Relaxed structures from a DFT study of CHF3 adsorbed on hydroxylated monoclinic HfO2(-111), with 2.3 terminal OH, 2.3 bridging OH and 2.3 H2O per nm²

They can include metastable forms and reference structures, such as a clean host or a free molecule. Learned potentials proposed many of the starting structures, and made any amorphous part.

A slab (CF3H25Hf36O84), relaxed in r2SCAN+rVV10 with the first 54 atoms held:
149
Lattice="11.8704 0 0 -4.9449 11.0328 0 0 0 28" pbc="T T F"
H 5.781 0.335 5.001
H 0.175 4.016 5.002
H 6.436 7.677 5
H 2.74 1.61 5.149
H 3.403 8.965 5.148
O 3.085 2.509 5.249
H 2.27 3.106 5.204
H 9.008 5.277 5.155
O -2.521 6.178 5.25
H 8.532 6.772 5.204
O 3.746 9.864 5.249
H 2.93 10.46 5.204
O 6.57 0.337 5.549
O 0.965 4.016 5.55
O 7.226 7.679 5.548
H 7.351 2.435 5.778
H 1.745 6.111 5.779
H -3.86 9.795 5.774
O 7.866 3.129 6.224
O 2.26 6.805 6.224
O -3.345 10.486 6.223
O 10.631 0.476 6.784
O 5.026 4.154 6.785
O -0.58 7.831 6.784
O 4.208 0.469 6.934
O -1.397 4.146 6.936
O 4.867 7.824 6.936
Hf 9.511 2.274 7.338
Hf 3.906 5.952 7.338
Hf -1.699 9.63 7.337
Hf 3.778 2.548 7.42
Hf -1.828 6.225 7.42
Hf 4.438 9.903 7.42
O 8.237 0.675 7.487
O 2.632 4.353 7.487
O -2.974 8.031 7.483
Hf 6.253 0.118 7.598
O 1.75 1.951 7.561
Hf 0.649 3.796 7.598
O 8.016 5.628 7.565
Hf 6.913 7.473 7.598
O 2.41 9.307 7.561
Hf 0.501 0.396 7.899
Hf 6.766 4.074 7.9
Hf 1.161 7.751 7.899
O 5.815 2.093 8.199
O 0.21 5.771 8.199
O 6.476 9.449 8.198
O -0.583 2.231 8.48
O 5.682 5.909 8.48
O 0.077 9.586 8.479
O 8.479 3.11 8.806
O 2.873 6.789 8.806
O -2.731 10.466 8.805
O 3.739 2.848 9.461
O -1.867 6.523 9.458
O 4.398 10.203 9.459
O 6.619 0.162 9.84
O 1.014 3.84 9.84
O 7.278 7.515 9.837
O 0.205 0.294 10.022
O 6.47 3.969 10.022
O 0.864 7.646 10.021
Hf 5.462 1.995 10.361
Hf -0.141 5.669 10.357
Hf 6.121 9.35 10.359
O 4.206 0.414 10.606
Hf -0.266 2.295 10.63
O -1.399 4.091 10.604
Hf 5.999 5.969 10.616
O 4.865 7.768 10.605
Hf 0.396 9.647 10.617
O 9.647 1.683 10.819
Hf 8.513 3.485 10.812
O 4.04 5.361 10.812
Hf 2.903 7.161 10.81
O -1.564 9.038 10.811
Hf -2.702 10.841 10.808
Hf 8.393 0.1 11.039
Hf 2.788 3.779 11.042
Hf -2.819 7.458 11.033
O 1.77 1.807 11.396
O 8.036 5.481 11.396
O 2.431 9.157 11.395
O 7.236 1.94 11.574
O 1.624 5.614 11.578
O -3.979 9.294 11.567
O 4.515 2.929 11.942
O -1.089 6.6 11.937
O 5.172 10.278 11.938
O -0.252 2.651 12.648
O 6.014 6.317 12.629
O 0.411 9.993 12.629
O 3.226 7.216 12.944
O -2.372 10.892 12.939
O 8.845 3.55 12.958
O 2.436 3.678 13.194
O -3.173 7.362 13.174
O 3.087 11.024 13.183
Hf 1.484 1.696 13.521
Hf 7.742 5.382 13.519
Hf 2.142 9.056 13.525
Hf 7.601 1.962 13.798
Hf 1.992 5.642 13.808
Hf -3.616 9.321 13.796
O 0.239 0.132 13.853
O 5.611 1.412 13.896
O 6.508 3.817 13.87
O 0.003 5.088 13.94
O 0.895 7.495 13.861
O 6.27 8.763 13.903
Hf 4.476 3.223 13.978
Hf -1.13 6.912 13.957
Hf 5.13 10.578 13.971
Hf -1.273 3.497 14.144
Hf 4.992 7.178 14.098
Hf -0.608 10.857 14.096
O 9.641 1.601 14.46
O 4.032 5.297 14.487
O -1.572 8.975 14.486
O 3.228 1.621 14.633
O -2.391 5.339 14.628
O 3.882 8.977 14.635
O 0.422 2.613 15.184
O 6.656 6.344 15.196
O 1.05 10.014 15.195
H 7.163 7.065 15.613
H 1.566 10.722 15.624
H 0.924 3.283 15.674
O 7.269 1.666 15.838
O -3.941 9.045 15.847
O 1.669 5.461 15.868
H 5.974 2.612 16.195
O 5.173 3.226 16.159
H 0.399 6.34 16.185
O -0.452 6.907 16.167
H 6.624 9.995 16.197
O 5.819 10.6 16.154
H 11.117 0.462 16.261
H 5.537 4.114 16.278
H -0.15 7.818 16.291
H 8.057 1.685 16.39
H 2.457 5.481 16.419
H -3.143 9.071 16.382
F 10.144 3.578 16.658
H -2.112 5.535 16.982
F 8.182 4.308 17.264
C 9.485 4.561 17.377
F 9.845 4.394 18.645

A slab (CF3H25Hf36O84), relaxed in r2SCAN+rVV10 with the first 54 atoms held:
149
Lattice="11.8704 0 0 -4.9449 11.0328 0 0 0 28" pbc="T T F"
H 5.781 0.335 5.001
H 0.175 4.016 5.002
H 6.436 7.677 5
H 2.74 1.61 5.149
H 3.403 8.965 5.148
O 3.085 2.509 5.249
H 2.27 3.106 5.204
H 9.008 5.277 5.155
O -2.521 6.178 5.25
H 8.532 6.772 5.204
O 3.746 9.864 5.249
H 2.93 10.46 5.204
O 6.57 0.337 5.549
O 0.965 4.016 5.55
O 7.226 7.679 5.548
H 7.351 2.435 5.778
H 1.745 6.111 5.779
H -3.86 9.795 5.774
O 7.866 3.129 6.224
O 2.26 6.805 6.224
O -3.345 10.486 6.223
O 10.631 0.476 6.784
O 5.026 4.154 6.785
O -0.58 7.831 6.784
O 4.208 0.469 6.934
O -1.397 4.146 6.936
O 4.867 7.824 6.936
Hf 9.511 2.274 7.338
Hf 3.906 5.952 7.338
Hf -1.699 9.63 7.337
Hf 3.778 2.548 7.42
Hf -1.828 6.225 7.42
Hf 4.438 9.903 7.42
O 8.237 0.675 7.487
O 2.632 4.353 7.487
O -2.974 8.031 7.483
Hf 6.253 0.118 7.598
O 1.75 1.951 7.561
Hf 0.649 3.796 7.598
O 8.016 5.628 7.565
Hf 6.913 7.473 7.598
O 2.41 9.307 7.561
Hf 0.501 0.396 7.899
Hf 6.766 4.074 7.9
Hf 1.161 7.751 7.899
O 5.815 2.093 8.199
O 0.21 5.771 8.199
O 6.476 9.449 8.198
O -0.583 2.231 8.48
O 5.682 5.909 8.48
O 0.077 9.586 8.479
O 8.479 3.11 8.806
O 2.873 6.789 8.806
O -2.731 10.466 8.805
O 3.739 2.848 9.461
O -1.866 6.523 9.458
O 4.398 10.203 9.459
O 6.619 0.162 9.84
O 1.014 3.84 9.84
O 7.278 7.515 9.837
O 0.205 0.294 10.022
O 6.47 3.969 10.022
O 0.864 7.646 10.021
Hf 5.462 1.995 10.361
Hf -0.141 5.669 10.357
Hf 6.121 9.35 10.359
O 4.206 0.414 10.605
Hf -0.266 2.295 10.631
O -1.399 4.091 10.604
Hf 5.999 5.969 10.616
O 4.865 7.768 10.605
Hf 0.396 9.647 10.617
O 9.647 1.683 10.819
Hf 8.513 3.484 10.812
O 4.04 5.361 10.812
Hf 2.903 7.161 10.81
O -1.564 9.038 10.811
Hf -2.702 10.842 10.808
Hf 8.393 0.1 11.038
Hf 2.788 3.779 11.042
Hf -2.819 7.458 11.033
O 1.77 1.807 11.396
O 8.036 5.481 11.395
O 2.431 9.157 11.395
O 7.236 1.94 11.574
O 1.624 5.614 11.578
O -3.978 9.295 11.567
O 4.515 2.928 11.942
O -1.089 6.6 11.937
O 5.172 10.278 11.938
O -0.251 2.651 12.649
O 6.014 6.317 12.629
O 0.412 9.994 12.629
O 3.227 7.216 12.944
O -2.371 10.893 12.938
O 8.846 3.55 12.958
O 2.436 3.678 13.193
O -3.173 7.362 13.174
O 3.087 11.024 13.183
Hf 1.484 1.697 13.521
Hf 7.743 5.382 13.518
Hf 2.142 9.056 13.524
Hf 7.602 1.962 13.799
Hf 1.992 5.642 13.808
Hf -3.616 9.321 13.796
O 0.239 0.132 13.852
O 5.612 1.412 13.897
O 6.508 3.817 13.868
O 0.003 5.088 13.94
O 0.895 7.495 13.859
O 6.271 8.763 13.903
Hf 4.476 3.223 13.978
Hf -1.129 6.912 13.957
Hf 5.131 10.578 13.971
Hf -1.273 3.498 14.145
Hf 4.992 7.178 14.098
Hf -0.607 10.857 14.096
O 9.641 1.601 14.461
O 4.032 5.297 14.487
O -1.571 8.974 14.486
O 3.228 1.621 14.633
O -2.391 5.339 14.628
O 3.883 8.977 14.635
O 0.421 2.612 15.185
O 6.656 6.343 15.196
O 1.049 10.013 15.196
H 7.163 7.063 15.613
H 1.566 10.72 15.625
H 0.924 3.281 15.676
O 7.271 1.672 15.838
O -3.941 9.044 15.846
O 1.67 5.462 15.867
H 5.975 2.616 16.195
O 5.172 3.227 16.158
H 0.399 6.339 16.183
O -0.451 6.906 16.166
H 6.625 9.993 16.197
O 5.82 10.598 16.153
H 11.117 0.46 16.262
H 5.535 4.116 16.277
H -0.149 7.817 16.291
H 8.057 1.693 16.391
H 2.457 5.481 16.418
H -3.143 9.07 16.382
F 10.143 3.586 16.663
H -2.124 5.544 16.971
F 8.183 4.308 17.286
C 9.485 4.572 17.379
F 9.862 4.423 18.644

A slab (CF3H25Hf36O84), relaxed in r2SCAN+rVV10 with the first 54 atoms held:
149
Lattice="11.8704 0 0 -4.9449 11.0328 0 0 0 28" pbc="T T F"
H 5.781 0.335 5.001
H 0.175 4.016 5.002
H 6.436 7.677 5
H 2.74 1.61 5.149
H 3.403 8.965 5.148
O 3.085 2.509 5.249
H 2.27 3.106 5.204
H 9.008 5.277 5.155
O -2.521 6.178 5.25
H 8.532 6.772 5.204
O 3.746 9.864 5.249
H 2.93 10.46 5.204
O 6.57 0.337 5.549
O 0.965 4.016 5.55
O 7.226 7.679 5.548
H 7.351 2.435 5.778
H 1.745 6.111 5.779
H -3.86 9.795 5.774
O 7.866 3.129 6.224
O 2.26 6.805 6.224
O -3.345 10.486 6.223
O 10.631 0.476 6.784
O 5.026 4.154 6.785
O -0.58 7.831 6.784
O 4.208 0.469 6.934
O -1.397 4.146 6.936
O 4.867 7.824 6.936
Hf 9.511 2.274 7.338
Hf 3.906 5.952 7.338
Hf -1.699 9.63 7.337
Hf 3.778 2.548 7.42
Hf -1.828 6.225 7.42
Hf 4.438 9.903 7.42
O 8.237 0.675 7.487
O 2.632 4.353 7.487
O -2.974 8.031 7.483
Hf 6.253 0.118 7.598
O 1.75 1.951 7.561
Hf 0.649 3.796 7.598
O 8.016 5.628 7.565
Hf 6.913 7.473 7.598
O 2.41 9.307 7.561
Hf 0.501 0.396 7.899
Hf 6.766 4.074 7.9
Hf 1.161 7.751 7.899
O 5.815 2.093 8.199
O 0.21 5.771 8.199
O 6.476 9.449 8.198
O -0.583 2.231 8.48
O 5.682 5.909 8.48
O 0.077 9.586 8.479
O 8.479 3.11 8.806
O 2.873 6.789 8.806
O -2.731 10.466 8.805
O 3.737 2.846 9.462
O -1.868 6.523 9.459
O 4.398 10.201 9.46
O 6.618 0.161 9.84
O 1.014 3.838 9.839
O 7.278 7.516 9.839
O 0.206 0.293 10.021
O 6.47 3.97 10.022
O 0.865 7.647 10.022
Hf 5.46 1.996 10.364
Hf -0.142 5.67 10.358
Hf 6.12 9.35 10.361
O 4.206 0.414 10.61
Hf -0.264 2.292 10.618
O -1.398 4.091 10.609
Hf 6 5.969 10.618
O 4.866 7.769 10.612
Hf 0.396 9.647 10.618
O 9.647 1.684 10.813
Hf 8.51 3.485 10.811
O 4.039 5.362 10.81
Hf 2.903 7.162 10.812
O -1.565 9.038 10.81
Hf -2.7 10.84 10.81
Hf 8.393 0.101 11.04
Hf 2.789 3.779 11.044
Hf -2.818 7.456 11.036
O 1.771 1.804 11.401
O 8.035 5.481 11.398
O 2.432 9.159 11.399
O 7.234 1.939 11.575
O 1.626 5.613 11.575
O -3.978 9.292 11.572
O 4.516 2.936 11.944
O -1.089 6.606 11.937
O 5.177 10.287 11.941
O -0.249 2.637 12.634
O 6.012 6.308 12.633
O 0.408 9.988 12.63
O 8.833 3.545 12.947
O 3.224 7.215 12.945
O -2.379 10.894 12.943
O 2.431 3.675 13.195
O -3.172 7.353 13.183
O 3.093 11.029 13.186
Hf 1.482 1.697 13.529
Hf 7.742 5.378 13.527
Hf 2.139 9.057 13.53
Hf 7.592 1.961 13.806
Hf 1.99 5.642 13.809
Hf -3.617 9.318 13.8
O 0.239 0.136 13.878
O 5.602 1.412 13.881
O 6.508 3.815 13.89
O 0.001 5.089 13.906
O 0.895 7.495 13.875
O 6.265 8.767 13.895
Hf 4.472 3.224 13.984
Hf -1.13 6.907 13.964
Hf 5.129 10.579 13.977
Hf -1.272 3.496 14.098
Hf 4.991 7.175 14.1
Hf -0.61 10.855 14.097
O 9.636 1.621 14.482
O 4.032 5.296 14.489
O -1.576 8.973 14.485
O 3.222 1.621 14.637
O -2.382 5.312 14.639
O 3.883 8.977 14.633
O 0.384 2.653 15.199
O 6.667 6.357 15.193
O 1.05 10.022 15.191
H 0.897 3.349 15.646
H 7.154 7.098 15.603
H 1.563 10.737 15.616
O 7.239 1.599 15.831
O -3.954 9.01 15.844
O 1.652 5.406 15.856
H 5.945 2.554 16.195
O 5.154 3.181 16.163
H 0.346 6.3 16.201
O -0.479 6.889 16.166
H 6.605 9.962 16.203
O 5.805 10.572 16.16
H 11.105 0.429 16.294
H 5.532 4.054 16.338
H -0.149 7.788 16.308
H 8.01 1.643 16.405
H 2.432 5.412 16.418
H -3.167 9.032 16.396
H 9.098 5.855 16.844
F 8.107 4.132 17.108
C 8.622 5.269 17.628
F 7.622 5.936 18.218
F 9.505 4.915 18.571
